Relaxed structures from a DFT study of Sn(NMe2)4 adsorbed on Ru(0001), with a quarter layer of O in hcp hollows (2×2)

They can include metastable forms and reference structures, such as a clean host or a free molecule. Learned potentials proposed many of the starting structures, and made any amorphous part.

A slab (C8H24N4O4Ru64Sn), relaxed in r2SCAN+rVV10 with the first 32 atoms held:
105
Lattice="10.788 0 0 -5.394 9.3427 0 0 0 31" pbc="T T F"
Ru 0 1.557 5
Ru 2.697 1.557 5
Ru 5.394 1.557 5
Ru 8.091 1.557 5
Ru -1.349 3.893 5
Ru 1.349 3.893 5
Ru 4.045 3.893 5
Ru 6.743 3.893 5
Ru -2.697 6.229 5
Ru 0 6.229 5
Ru 2.697 6.229 5
Ru 5.394 6.229 5
Ru -4.045 8.564 5
Ru -1.349 8.564 5
Ru 1.349 8.564 5
Ru 4.045 8.564 5
Ru 1.349 0.779 7.126
Ru 4.045 0.779 7.126
Ru 6.743 0.779 7.126
Ru 9.44 0.779 7.126
Ru 0 3.114 7.126
Ru 2.697 3.114 7.126
Ru 5.394 3.114 7.126
Ru 8.091 3.114 7.126
Ru -1.349 5.45 7.126
Ru 1.349 5.45 7.126
Ru 4.045 5.45 7.126
Ru 6.743 5.45 7.126
Ru -2.697 7.786 7.126
Ru 0 7.786 7.126
Ru 2.697 7.786 7.126
Ru 5.394 7.786 7.126
Ru 0.018 1.563 9.223
Ru 5.401 1.559 9.214
Ru -1.327 3.893 9.216
Ru 4.072 3.896 9.248
Ru 6.736 3.897 9.243
Ru 2.703 6.226 9.208
Ru 5.392 6.216 9.232
Ru -1.344 8.567 9.248
Ru 2.703 1.529 9.266
Ru 8.09 1.538 9.277
Ru 1.319 3.9 9.273
Ru -2.679 6.225 9.256
Ru -0.003 6.222 9.277
Ru -4.025 8.572 9.252
Ru 1.35 8.561 9.304
Ru 4.035 8.565 9.273
Ru 3.969 0.748 11.344
Ru 2.679 3.109 11.261
Ru 8.07 3.122 11.303
Ru 5.398 3.21 11.318
Ru 1.314 5.415 11.324
Ru 4.114 5.38 11.296
Ru -2.669 7.814 11.306
Ru 5.431 7.768 11.269
Ru 1.43 0.738 11.351
Ru 9.376 0.716 11.36
Ru 6.84 0.752 11.357
Ru 0.04 3.157 11.402
Ru -1.342 5.483 11.391
Ru 6.675 5.468 11.378
Ru -0.019 7.757 11.444
Ru 2.704 7.88 11.351
O 5.402 1.606 12.443
O 2.76 6.216 12.438
O 0.007 1.465 12.525
O -1.431 3.884 12.576
H 5.437 7.47 13.415
N 6.563 5.652 13.513
N -0.022 7.699 13.678
H -4.175 9.104 13.824
H 5.549 3.823 13.869
H 4.507 6.031 13.915
Sn -2.121 6.742 13.872
H 1.079 5.909 13.951
C 5.486 6.516 13.986
H 4.495 0.245 14.085
H 6.268 0.224 14.125
H 7.323 3.755 14.056
C 6.438 4.373 14.215
H 1.966 7.384 14.34
H -0.049 4.353 14.396
C 0.984 6.901 14.382
C -0.03 8.993 14.361
H 2.279 0.851 14.711
C -3.712 9.267 14.796
H 5.666 6.826 15.024
N -2.931 8.129 15.207
H -1.194 3.346 15.265
C -0.665 4.312 15.289
H 6.313 4.54 15.289
N -1.579 5.428 15.382
H 0.688 6.792 15.432
H -0.041 8.833 15.443
H 0.876 0.128 15.518
H 0.004 4.298 16.165
H 3.56 0.051 16.509
C -2.295 8.395 16.48
H 7.947 4.27 16.625
C -2.412 5.281 16.554
H -3.23 6.002 16.561
H -1.526 7.657 16.707
H -3.039 8.364 17.292
H -1.824 5.437 17.473

A slab (C8H24N4O4Ru64Sn), relaxed in r2SCAN+rVV10 with the first 32 atoms held:
105
Lattice="10.788 0 0 -5.394 9.3427 0 0 0 31" pbc="T T F"
Ru 0 1.557 5
Ru 2.697 1.557 5
Ru 5.394 1.557 5
Ru 8.091 1.557 5
Ru -1.349 3.893 5
Ru 1.349 3.893 5
Ru 4.045 3.893 5
Ru 6.743 3.893 5
Ru -2.697 6.229 5
Ru 0 6.229 5
Ru 2.697 6.229 5
Ru 5.394 6.229 5
Ru -4.045 8.564 5
Ru -1.349 8.564 5
Ru 1.349 8.564 5
Ru 4.045 8.564 5
Ru 1.349 0.779 7.126
Ru 4.045 0.779 7.126
Ru 6.743 0.779 7.126
Ru 9.44 0.779 7.126
Ru 0 3.114 7.126
Ru 2.697 3.114 7.126
Ru 5.394 3.114 7.126
Ru 8.091 3.114 7.126
Ru -1.349 5.45 7.126
Ru 1.349 5.45 7.126
Ru 4.045 5.45 7.126
Ru 6.743 5.45 7.126
Ru -2.697 7.786 7.126
Ru 0 7.786 7.126
Ru 2.697 7.786 7.126
Ru 5.394 7.786 7.126
Ru 0.008 1.555 9.209
Ru 5.401 1.559 9.208
Ru -2.701 6.223 9.222
Ru 0.014 6.204 9.244
Ru 2.71 6.221 9.212
Ru -1.366 8.578 9.244
Ru 2.702 1.549 9.264
Ru 8.1 1.532 9.269
Ru -1.326 3.897 9.26
Ru 1.343 3.898 9.264
Ru 4.068 3.905 9.29
Ru 6.715 3.922 9.28
Ru 5.417 6.199 9.289
Ru -4.028 8.573 9.261
Ru 1.383 8.579 9.259
Ru 4.029 8.577 9.268
Ru 0.004 7.79 11.243
Ru 1.413 0.725 11.337
Ru 3.98 0.727 11.323
Ru 6.83 0.725 11.345
Ru 8.087 3.108 11.288
Ru -0.009 3.191 11.328
Ru -1.22 5.411 11.308
Ru 1.275 5.414 11.323
Ru 5.399 7.782 11.281
Ru -2.682 7.914 11.321
Ru 2.701 7.876 11.345
Ru 9.357 0.722 11.353
Ru 2.676 3.101 11.386
Ru 5.372 3.171 11.373
Ru 4.123 5.412 11.382
Ru 6.72 5.413 11.578
O -2.479 6.355 12.447
O -0.026 1.542 12.486
O 5.411 1.501 12.501
O 2.663 6.255 12.476
H 7.459 2.892 13.322
N 2.638 3.054 13.597
H -2.039 4.12 13.714
N 6.766 4.872 13.741
H 3.344 1.056 13.79
H 4.654 7.23 13.839
H 0.575 3.433 13.915
C 7.724 3.789 13.932
Sn 4.64 4.118 13.982
H 1.616 4.88 13.974
H 1.613 1.268 14.098
C 2.601 1.722 14.226
C 1.553 3.822 14.226
H 6.667 6.889 14.382
H 5.199 0.996 14.628
H 3.11 7.524 14.633
C 7.124 5.95 14.683
H -2.583 6.095 14.723
C 4.112 7.092 14.782
H 7.718 3.41 14.962
N 4.066 5.705 15.169
H 2.814 1.815 15.297
H 1.609 3.719 15.314
H 6.672 1.401 15.501
C 5.571 1.498 15.514
N 5.142 2.879 15.588
H 4.625 7.693 15.55
H 6.766 5.695 15.683
H 2.193 5.874 16.165
C 3.225 5.523 16.329
H 5.219 0.949 16.401
H 3.188 4.475 16.63
H 6.815 3.389 16.814
C 5.714 3.486 16.771
H 5.464 4.541 16.844
H 3.624 6.097 17.181
H 5.329 2.983 17.672

A slab (C8H24N4O4Ru64Sn), relaxed in r2SCAN+rVV10 with the first 32 atoms held:
105
Lattice="10.788 0 0 -5.394 9.3427 0 0 0 31" pbc="T T F"
Ru 0 1.557 5
Ru 2.697 1.557 5
Ru 5.394 1.557 5
Ru 8.091 1.557 5
Ru -1.349 3.893 5
Ru 1.349 3.893 5
Ru 4.045 3.893 5
Ru 6.743 3.893 5
Ru -2.697 6.229 5
Ru 0 6.229 5
Ru 2.697 6.229 5
Ru 5.394 6.229 5
Ru -4.045 8.564 5
Ru -1.349 8.564 5
Ru 1.349 8.564 5
Ru 4.045 8.564 5
Ru 1.349 0.779 7.126
Ru 4.045 0.779 7.126
Ru 6.743 0.779 7.126
Ru 9.44 0.779 7.126
Ru 0 3.114 7.126
Ru 2.697 3.114 7.126
Ru 5.394 3.114 7.126
Ru 8.091 3.114 7.126
Ru -1.349 5.45 7.126
Ru 1.349 5.45 7.126
Ru 4.045 5.45 7.126
Ru 6.743 5.45 7.126
Ru -2.697 7.786 7.126
Ru 0 7.786 7.126
Ru 2.697 7.786 7.126
Ru 5.394 7.786 7.126
Ru 0.022 1.545 9.234
Ru 5.4 1.548 9.214
Ru 8.076 1.537 9.234
Ru -1.343 3.924 9.234
Ru -2.676 6.227 9.234
Ru 2.693 6.222 9.219
Ru 4.028 8.553 9.242
Ru 2.702 1.541 9.254
Ru 1.334 3.903 9.252
Ru 4.075 3.902 9.274
Ru 6.727 3.908 9.26
Ru -0.011 6.19 9.283
Ru 5.395 6.216 9.276
Ru -4.025 8.58 9.253
Ru -1.369 8.578 9.256
Ru 1.377 8.568 9.27
Ru 3.986 0.741 11.335
Ru 9.38 0.81 11.283
Ru 0.006 3.096 11.326
Ru 2.686 3.105 11.274
Ru 8.16 3.068 11.274
Ru 5.418 3.2 11.349
Ru 1.315 5.417 11.334
Ru 6.667 5.418 11.348
Ru -0.004 7.775 11.272
Ru 5.395 7.814 11.276
Ru -2.686 7.881 11.319
Ru 2.689 7.89 11.34
Ru 1.392 0.748 11.396
Ru 6.785 0.715 11.354
Ru 4.148 5.405 11.362
Ru -1.237 5.385 11.58
O 5.39 1.563 12.505
O -2.796 6.33 12.485
O 2.729 6.258 12.487
O 9.38 2.273 12.749
H 3.238 3.052 13.396
N 1.158 0.717 13.539
H 5.773 8.067 13.48
H 9.937 0.026 13.692
N -0.879 4.912 13.773
C -5.23 9.068 13.947
H 3.217 1.041 13.965
Sn 0.295 2.905 14.032
H 0.913 6.033 13.976
H 7.969 4.111 14.069
H 3.546 4.655 14.099
H -0.586 6.994 14.055
H -2.71 8.705 14.11
C 2.39 0.408 14.28
C 3.256 3.622 14.349
C -0.119 6.036 14.334
C -2.129 4.804 14.55
H -2.622 5.773 14.642
H 8.218 1.987 14.746
H 4.077 3.168 14.928
N 1.997 3.523 15.023
H 5.597 8.884 15.029
H 2.23 0.55 15.355
H -0.109 5.987 15.43
H -1.895 4.428 15.552
C 8.733 1.719 15.667
N -0.697 2.213 15.685
H 8.698 0.62 15.757
H 2.196 5.404 15.995
C 1.951 4.352 16.206
H 8.155 2.124 16.514
H 0.963 4.317 16.668
C 0.02 1.729 16.841
H 1.074 1.999 16.795
H -0.044 0.63 16.936
H 2.677 3.992 16.952
H -0.397 2.146 17.771

A slab (C8H24N4O4Ru64Sn), relaxed in r2SCAN+rVV10 with the first 32 atoms held:
105
Lattice="10.788 0 0 -5.394 9.3427 0 0 0 31" pbc="T T F"
Ru 0 1.557 5
Ru 2.697 1.557 5
Ru 5.394 1.557 5
Ru 8.091 1.557 5
Ru -1.349 3.893 5
Ru 1.349 3.893 5
Ru 4.045 3.893 5
Ru 6.743 3.893 5
Ru -2.697 6.229 5
Ru 0 6.229 5
Ru 2.697 6.229 5
Ru 5.394 6.229 5
Ru -4.045 8.564 5
Ru -1.349 8.564 5
Ru 1.349 8.564 5
Ru 4.045 8.564 5
Ru 1.349 0.779 7.126
Ru 4.045 0.779 7.126
Ru 6.743 0.779 7.126
Ru 9.44 0.779 7.126
Ru 0 3.114 7.126
Ru 2.697 3.114 7.126
Ru 5.394 3.114 7.126
Ru 8.091 3.114 7.126
Ru -1.349 5.45 7.126
Ru 1.349 5.45 7.126
Ru 4.045 5.45 7.126
Ru 6.743 5.45 7.126
Ru -2.697 7.786 7.126
Ru 0 7.786 7.126
Ru 2.697 7.786 7.126
Ru 5.394 7.786 7.126
Ru 0.001 1.557 9.212
Ru 5.391 1.561 9.218
Ru -2.698 6.223 9.205
Ru 2.708 6.224 9.219
Ru 8.092 1.547 9.275
Ru 2.693 1.556 9.274
Ru -1.336 3.894 9.278
Ru 1.349 3.886 9.272
Ru 4.057 3.886 9.257
Ru 6.718 3.885 9.29
Ru 0.005 6.205 9.256
Ru 5.396 6.2 9.251
Ru -4.025 8.574 9.26
Ru -1.371 8.568 9.253
Ru 1.375 8.569 9.258
Ru 4.022 8.578 9.257
Ru 1.415 0.721 11.331
Ru 3.975 0.717 11.33
Ru 6.813 0.717 11.335
Ru 9.362 0.729 11.338
Ru -0.005 3.207 11.347
Ru -1.258 5.423 11.328
Ru 1.267 5.428 11.331
Ru 4.098 5.427 11.328
Ru 6.699 5.443 11.326
Ru 0.002 7.788 11.255
Ru 5.4 7.774 11.286
Ru -2.69 7.885 11.335
Ru 2.693 7.892 11.339
Ru 8.104 3.123 11.39
Ru 5.378 3.17 11.412
Ru 2.675 3.112 11.495
O -0.01 1.541 12.475
O 5.389 1.456 12.518
O -2.659 6.273 12.485
O 2.7 6.272 12.48
H 5.734 7.611 13.227
N 2.437 3.018 13.433
N 8.085 3.223 13.646
H 3.155 1.045 13.737
Sn 6.061 4.155 13.831
H 1.61 4.937 13.816
H 7.332 1.248 13.907
H 4.284 6.789 13.937
H -1.585 5.012 13.952
H 9.084 1.42 14.102
H -0.655 3.503 14.063
C 2.518 1.795 14.208
C 5.291 7.111 14.196
H 1.513 1.362 14.33
C 8.117 1.897 14.289
C -1.616 3.979 14.288
C 2.055 4.093 14.334
N 6.086 6.077 14.721
H -2.771 6.977 14.806
H 5.446 1.25 14.903
H 2.942 4.452 14.878
H 5.242 7.969 14.879
H 1.342 3.722 15.081
H 2.913 2.017 15.203
H 7.991 2.005 15.372
H -1.746 3.964 15.38
C -3.538 6.532 15.455
N 5.486 3.244 15.586
C 5.403 1.821 15.828
H -3.086 5.7 15.997
H -3.838 7.286 16.194
H 4.46 1.566 16.333
H 6.209 1.471 16.493
H 5.125 5.067 16.559
C 5.099 3.997 16.758
H 4.081 3.728 17.085
H 5.772 3.788 17.606

The free adsorbate (C8H24N4Sn), relaxed in r2SCAN+rVV10:
37
C8H24N4Sn
Sn 0 0.004 0.004
C -1.637 2.512 -0.203
N -0.908 1.667 0.719
C -0.327 2.404 1.822
H -1.011 3.293 -0.664
H -2.461 3.021 0.317
H -2.075 1.915 -1.006
H 0.254 1.738 2.462
H -1.118 2.856 2.436
H 0.333 3.223 1.493
C 1.332 -2.147 1.619
N 0.42 -1.026 1.696
C -0.583 -1.184 2.728
H 2.082 -1.978 0.843
H 0.828 -3.103 1.401
H 1.865 -2.271 2.571
H -0.108 -1.216 3.719
H -1.278 -0.343 2.717
H -1.169 -2.112 2.622
C 2.553 1.442 -0.659
N 1.632 0.424 -1.116
C 2.276 -0.611 -1.898
H 3.033 1.935 -1.515
H 2.022 2.212 -0.093
H 3.357 1.045 -0.018
H 2.698 -0.185 -2.819
H 1.553 -1.377 -2.185
H 3.103 -1.104 -1.362
C -2.241 -1.843 -0.774
N -1.143 -1.053 -1.289
C -1.372 -0.573 -2.635
H -2.407 -2.724 -1.407
H -3.192 -1.288 -0.731
H -2.015 -2.2 0.234
H -0.537 0.048 -2.965
H -2.297 0.018 -2.73
H -1.458 -1.418 -3.332

A slab (C8H24N4O4Ru64Sn), relaxed in rev-vdW-DF2 with the first 32 atoms held:
105
Lattice="10.8452 0 0 -5.4226 9.3922 0 0 0 31.1643" pbc="T T F"
Ru 0 1.565 5.027
Ru 2.711 1.565 5.027
Ru 5.423 1.565 5.027
Ru 8.134 1.565 5.027
Ru -1.356 3.914 5.027
Ru 1.356 3.914 5.027
Ru 4.066 3.914 5.027
Ru 6.779 3.914 5.027
Ru -2.711 6.262 5.027
Ru 0 6.262 5.027
Ru 2.711 6.262 5.027
Ru 5.423 6.262 5.027
Ru -4.066 8.609 5.027
Ru -1.356 8.609 5.027
Ru 1.356 8.609 5.027
Ru 4.066 8.609 5.027
Ru 1.356 0.783 7.164
Ru 4.066 0.783 7.164
Ru 6.779 0.783 7.164
Ru 9.49 0.783 7.164
Ru 0 3.131 7.164
Ru 2.711 3.131 7.164
Ru 5.423 3.131 7.164
Ru 8.134 3.131 7.164
Ru -1.356 5.479 7.164
Ru 1.356 5.479 7.164
Ru 4.066 5.479 7.164
Ru 6.779 5.479 7.164
Ru -2.711 7.827 7.164
Ru 0 7.827 7.164
Ru 2.711 7.827 7.164
Ru 5.423 7.827 7.164
Ru 2.718 1.539 9.31
Ru 8.134 1.548 9.324
Ru 0.016 1.57 9.272
Ru 5.429 1.565 9.262
Ru -1.336 3.914 9.265
Ru 1.328 3.92 9.319
Ru 4.093 3.916 9.294
Ru 6.773 3.919 9.293
Ru -2.695 6.256 9.308
Ru -0.003 6.257 9.326
Ru 2.716 6.259 9.257
Ru 5.422 6.25 9.283
Ru -4.048 8.615 9.3
Ru -1.35 8.612 9.299
Ru 4.057 8.61 9.319
Ru 1.355 8.606 9.352
Ru 2.693 3.126 11.321
Ru 5.461 7.811 11.328
Ru 1.435 0.744 11.407
Ru 9.428 0.72 11.419
Ru 3.989 0.755 11.403
Ru 6.875 0.757 11.414
Ru 8.116 3.139 11.362
Ru 5.423 3.221 11.374
Ru 1.326 5.445 11.383
Ru 4.133 5.408 11.356
Ru 6.708 5.493 11.45
Ru -2.688 7.849 11.372
Ru 2.72 7.918 11.409
Ru 0.041 3.17 11.461
Ru -1.348 5.51 11.451
Ru -0.018 7.802 11.512
O 5.433 1.611 12.51
O 2.776 6.251 12.509
O 0.007 1.469 12.593
O -1.431 3.904 12.645
H 5.417 7.43 13.537
N 6.59 5.636 13.595
N -0.018 7.76 13.756
H -4.239 9.1 13.906
H 5.623 3.773 13.964
H 1.093 5.965 14.031
H 4.524 5.958 14.038
Sn -2.144 6.784 13.958
H 7.414 3.74 14.102
C 5.5 6.471 14.104
H 4.495 0.254 14.155
H 6.281 0.252 14.217
C 6.517 4.343 14.292
H 1.983 7.457 14.417
C -0.048 9.056 14.443
H -0.051 4.402 14.478
C 0.994 6.966 14.462
H 2.22 0.841 14.798
C -3.785 9.287 14.887
H 5.691 6.76 15.155
N -2.98 8.169 15.32
H -1.192 3.379 15.365
C -0.66 4.354 15.386
H 6.416 4.501 15.378
N -1.574 5.472 15.5
H 0.701 6.861 15.522
H -0.069 8.892 15.532
H 0.815 0.09 15.607
H 0.026 4.334 16.26
H 3.543 0.084 16.595
C -2.338 8.466 16.586
C -2.403 5.321 16.679
H -3.228 6.044 16.692
H 8.015 4.299 16.754
H -1.56 7.732 16.83
H -3.086 8.45 17.407
H -1.802 5.477 17.601

A slab (C8H24N4O4Ru64Sn), relaxed in vdW-DF2 with the first 32 atoms held:
105
Lattice="11.1785 0 0 -5.5893 9.6809 0 0 0 32.1222" pbc="T T F"
Ru 0 1.613 5.181
Ru 2.795 1.613 5.181
Ru 5.589 1.613 5.181
Ru 8.384 1.613 5.181
Ru -1.398 4.034 5.181
Ru 1.398 4.034 5.181
Ru 4.191 4.034 5.181
Ru 6.987 4.034 5.181
Ru -2.795 6.455 5.181
Ru 0 6.455 5.181
Ru 2.795 6.455 5.181
Ru 5.589 6.455 5.181
Ru -4.191 8.874 5.181
Ru -1.398 8.874 5.181
Ru 1.398 8.874 5.181
Ru 4.191 8.874 5.181
Ru 1.398 0.807 7.384
Ru 4.191 0.807 7.384
Ru 6.987 0.807 7.384
Ru 9.782 0.807 7.384
Ru 0 3.227 7.384
Ru 2.795 3.227 7.384
Ru 5.589 3.227 7.384
Ru 8.384 3.227 7.384
Ru -1.398 5.647 7.384
Ru 1.398 5.647 7.384
Ru 4.191 5.647 7.384
Ru 6.987 5.647 7.384
Ru -2.795 8.068 7.384
Ru 0 8.068 7.384
Ru 2.795 8.068 7.384
Ru 5.589 8.068 7.384
Ru 0.019 1.62 9.547
Ru 5.595 1.614 9.536
Ru 2.796 6.451 9.532
Ru 2.803 1.581 9.596
Ru 8.385 1.597 9.614
Ru -1.377 4.039 9.551
Ru 1.362 4.042 9.605
Ru 4.225 4.039 9.58
Ru 6.977 4.046 9.583
Ru -2.783 6.445 9.604
Ru 5.587 6.441 9.567
Ru -0.008 6.452 9.618
Ru -4.168 8.88 9.585
Ru -1.389 8.877 9.59
Ru 1.396 8.871 9.643
Ru 4.178 8.878 9.601
Ru 2.772 3.221 11.657
Ru 8.352 3.232 11.714
Ru 5.591 3.33 11.722
Ru 1.352 5.605 11.73
Ru 4.265 5.568 11.707
Ru -2.772 8.083 11.733
Ru 5.634 8.054 11.655
Ru 9.712 0.73 11.773
Ru 1.491 0.758 11.754
Ru 4.092 0.768 11.756
Ru 7.102 0.779 11.764
Ru 0.067 3.262 11.813
Ru -1.392 5.713 11.806
Ru 2.806 8.176 11.76
Ru 6.879 5.659 11.854
Ru -0.02 8.044 11.879
O 5.594 1.658 12.846
O 2.853 6.441 12.847
O 0.014 1.493 12.945
O -1.466 4.041 12.968
N 6.79 5.751 14.083
H 5.514 7.468 14.163
N -0.029 8.028 14.22
H 5.96 3.815 14.486
H 7.738 3.883 14.511
H 1.095 6.23 14.486
Sn -2.244 7.051 14.48
H -4.545 9.26 14.474
H 4.693 0.266 14.608
H 4.705 5.944 14.566
H 6.461 0.241 14.662
C 5.644 6.503 14.664
C 6.83 4.426 14.765
H 2 7.708 14.822
C 1.02 7.226 14.908
C -0.033 9.352 14.9
H -0.16 4.653 14.968
H 2.131 0.788 15.164
C -4.015 9.54 15.38
H 5.824 6.704 15.727
H -1.317 3.643 15.828
H 6.794 4.561 15.85
C -0.742 4.582 15.881
N -3.156 8.453 15.858
H 0.769 7.135 15.972
H -0.052 9.206 15.984
H 0.823 0.105 16.146
N -1.604 5.754 16.075
H -0.043 4.494 16.729
H 3.603 0.18 16.982
C -2.45 8.867 17.081
H 8.3 4.584 17.338
C -2.428 5.587 17.28
H -3.228 6.324 17.326
H -1.676 8.152 17.355
H -3.168 8.928 17.913
H -1.804 5.705 18.18

A slab (C8H24N4O4Ru64Sn), relaxed in rev-vdW-DF2 with the first 32 atoms held:
105
Lattice="10.8452 0 0 -5.4226 9.3922 0 0 0 31.1643" pbc="T T F"
Ru 0 1.565 5.027
Ru 2.711 1.565 5.027
Ru 5.423 1.565 5.027
Ru 8.134 1.565 5.027
Ru -1.356 3.914 5.027
Ru 1.356 3.914 5.027
Ru 4.066 3.914 5.027
Ru 6.779 3.914 5.027
Ru -2.711 6.262 5.027
Ru 0 6.262 5.027
Ru 2.711 6.262 5.027
Ru 5.423 6.262 5.027
Ru -4.066 8.609 5.027
Ru -1.356 8.609 5.027
Ru 1.356 8.609 5.027
Ru 4.066 8.609 5.027
Ru 1.356 0.783 7.164
Ru 4.066 0.783 7.164
Ru 6.779 0.783 7.164
Ru 9.49 0.783 7.164
Ru 0 3.131 7.164
Ru 2.711 3.131 7.164
Ru 5.423 3.131 7.164
Ru 8.134 3.131 7.164
Ru -1.356 5.479 7.164
Ru 1.356 5.479 7.164
Ru 4.066 5.479 7.164
Ru 6.779 5.479 7.164
Ru -2.711 7.827 7.164
Ru 0 7.827 7.164
Ru 2.711 7.827 7.164
Ru 5.423 7.827 7.164
Ru 0.003 1.565 9.262
Ru 2.711 1.567 9.322
Ru 5.418 1.572 9.269
Ru 8.133 1.559 9.322
Ru -1.344 3.913 9.324
Ru 1.361 3.908 9.322
Ru 4.075 3.906 9.312
Ru 6.757 3.904 9.34
Ru 0.008 6.239 9.303
Ru 5.425 6.234 9.298
Ru -2.712 6.255 9.255
Ru 2.723 6.255 9.269
Ru -4.047 8.618 9.304
Ru -1.375 8.613 9.299
Ru 1.379 8.615 9.303
Ru 4.044 8.623 9.301
Ru 0.003 7.827 11.315
Ru 5.426 7.816 11.344
Ru 1.418 0.724 11.386
Ru 4.002 0.719 11.388
Ru 6.844 0.723 11.393
Ru 9.409 0.732 11.39
Ru -0.003 3.221 11.404
Ru -1.265 5.453 11.382
Ru 1.279 5.457 11.395
Ru 4.118 5.458 11.391
Ru 6.739 5.474 11.389
Ru -2.703 7.921 11.389
Ru 2.705 7.931 11.395
Ru 8.154 3.139 11.457
Ru 5.406 3.183 11.477
Ru 2.693 3.119 11.582
O -0.026 1.549 12.53
O 5.412 1.462 12.584
O -2.662 6.307 12.551
O 2.706 6.314 12.552
H 5.68 7.648 13.282
N 2.464 2.967 13.534
H 2.619 0.846 13.682
N 8.161 3.248 13.71
Sn 6.124 4.244 13.904
H 7.331 1.297 13.996
H -1.526 5.027 13.998
H 2.322 5.038 14.012
H 4.297 6.82 14.121
H 9.101 1.408 14.199
H -0.624 3.493 14.16
C 2.279 1.72 14.262
C 5.313 7.18 14.321
C 8.143 1.928 14.374
C -1.589 3.994 14.357
H 1.208 1.573 14.501
C 2.311 4.058 14.491
N 6.169 6.191 14.832
H -2.76 7.15 14.755
H 5.273 1.391 14.902
H 5.285 8.079 14.964
H 1.362 3.941 15.052
H 2.837 1.754 15.211
H 3.137 4.005 15.226
H 8.015 2.059 15.464
H -1.74 4.005 15.455
C -3.474 6.701 15.472
N 5.57 3.332 15.686
C 5.346 1.914 15.864
H -2.956 5.895 16.011
H -3.749 7.476 16.212
H 4.405 1.739 16.426
H 6.152 1.435 16.462
H 5.531 5.138 16.767
C 5.453 4.057 16.934
H 4.475 3.854 17.42
H 6.239 3.755 17.659

A slab (C8H24N4O4Ru64Sn), relaxed in vdW-DF2 with the first 32 atoms held:
105
Lattice="11.1785 0 0 -5.5893 9.6809 0 0 0 32.1222" pbc="T T F"
Ru 0 1.613 5.181
Ru 2.795 1.613 5.181
Ru 5.589 1.613 5.181
Ru 8.384 1.613 5.181
Ru -1.398 4.034 5.181
Ru 1.398 4.034 5.181
Ru 4.191 4.034 5.181
Ru 6.987 4.034 5.181
Ru -2.795 6.455 5.181
Ru 0 6.455 5.181
Ru 2.795 6.455 5.181
Ru 5.589 6.455 5.181
Ru -4.191 8.874 5.181
Ru -1.398 8.874 5.181
Ru 1.398 8.874 5.181
Ru 4.191 8.874 5.181
Ru 1.398 0.807 7.384
Ru 4.191 0.807 7.384
Ru 6.987 0.807 7.384
Ru 9.782 0.807 7.384
Ru 0 3.227 7.384
Ru 2.795 3.227 7.384
Ru 5.589 3.227 7.384
Ru 8.384 3.227 7.384
Ru -1.398 5.647 7.384
Ru 1.398 5.647 7.384
Ru 4.191 5.647 7.384
Ru 6.987 5.647 7.384
Ru -2.795 8.068 7.384
Ru 0 8.068 7.384
Ru 2.795 8.068 7.384
Ru 5.589 8.068 7.384
Ru 0.002 1.614 9.535
Ru -2.799 6.447 9.535
Ru 2.806 6.447 9.543
Ru 2.793 1.619 9.609
Ru 5.583 1.626 9.552
Ru 8.386 1.607 9.613
Ru -1.384 4.031 9.617
Ru 1.406 4.023 9.612
Ru 4.198 4.017 9.595
Ru 6.962 4.021 9.634
Ru 0.007 6.428 9.588
Ru 5.594 6.424 9.584
Ru -4.169 8.883 9.594
Ru -1.423 8.879 9.584
Ru 1.427 8.88 9.588
Ru 4.166 8.89 9.59
Ru 1.474 0.74 11.736
Ru 4.107 0.734 11.74
Ru 7.067 0.734 11.739
Ru 9.691 0.747 11.741
Ru -1.29 5.613 11.731
Ru 1.302 5.62 11.742
Ru 4.253 5.623 11.723
Ru 6.925 5.636 11.733
Ru 0.001 8.069 11.651
Ru 5.591 8.058 11.68
Ru -2.789 8.182 11.745
Ru 2.789 8.19 11.749
Ru 8.404 3.234 11.812
Ru -0.001 3.33 11.755
Ru 5.574 3.313 11.855
Ru 2.773 3.22 12.018
O 5.585 1.494 12.92
O -0.019 1.596 12.877
O -2.757 6.492 12.884
O 2.794 6.502 12.883
H 5.776 7.716 13.885
N 2.56 3.11 14.006
N 8.384 3.32 14.191
H 2.933 1.023 14.27
H 7.664 1.316 14.448
H 2.338 5.191 14.434
Sn 6.268 4.264 14.45
H -1.702 5.143 14.482
H 9.414 1.509 14.649
H -0.737 3.661 14.638
H 4.424 6.876 14.689
C 2.423 1.849 14.765
C 8.44 1.97 14.838
C -1.711 4.118 14.841
H 1.361 1.586 14.868
C 2.312 4.233 14.935
C 5.428 7.256 14.877
H -2.96 7.212 15.245
H 5.619 1.342 15.401
H 1.334 4.108 15.422
N 6.302 6.241 15.403
H 5.368 8.111 15.564
H 3.073 4.222 15.726
H 2.842 1.972 15.767
H 8.308 2.068 15.921
H -1.854 4.126 15.931
C -3.64 6.78 15.992
N 5.82 3.27 16.274
C 5.57 1.827 16.375
H -3.108 5.995 16.531
H -3.897 7.568 16.713
H 4.578 1.622 16.803
H 6.306 1.347 17.04
H 5.566 5.054 17.376
C 5.421 3.982 17.492
H 4.364 3.798 17.75
H 6.023 3.637 18.348
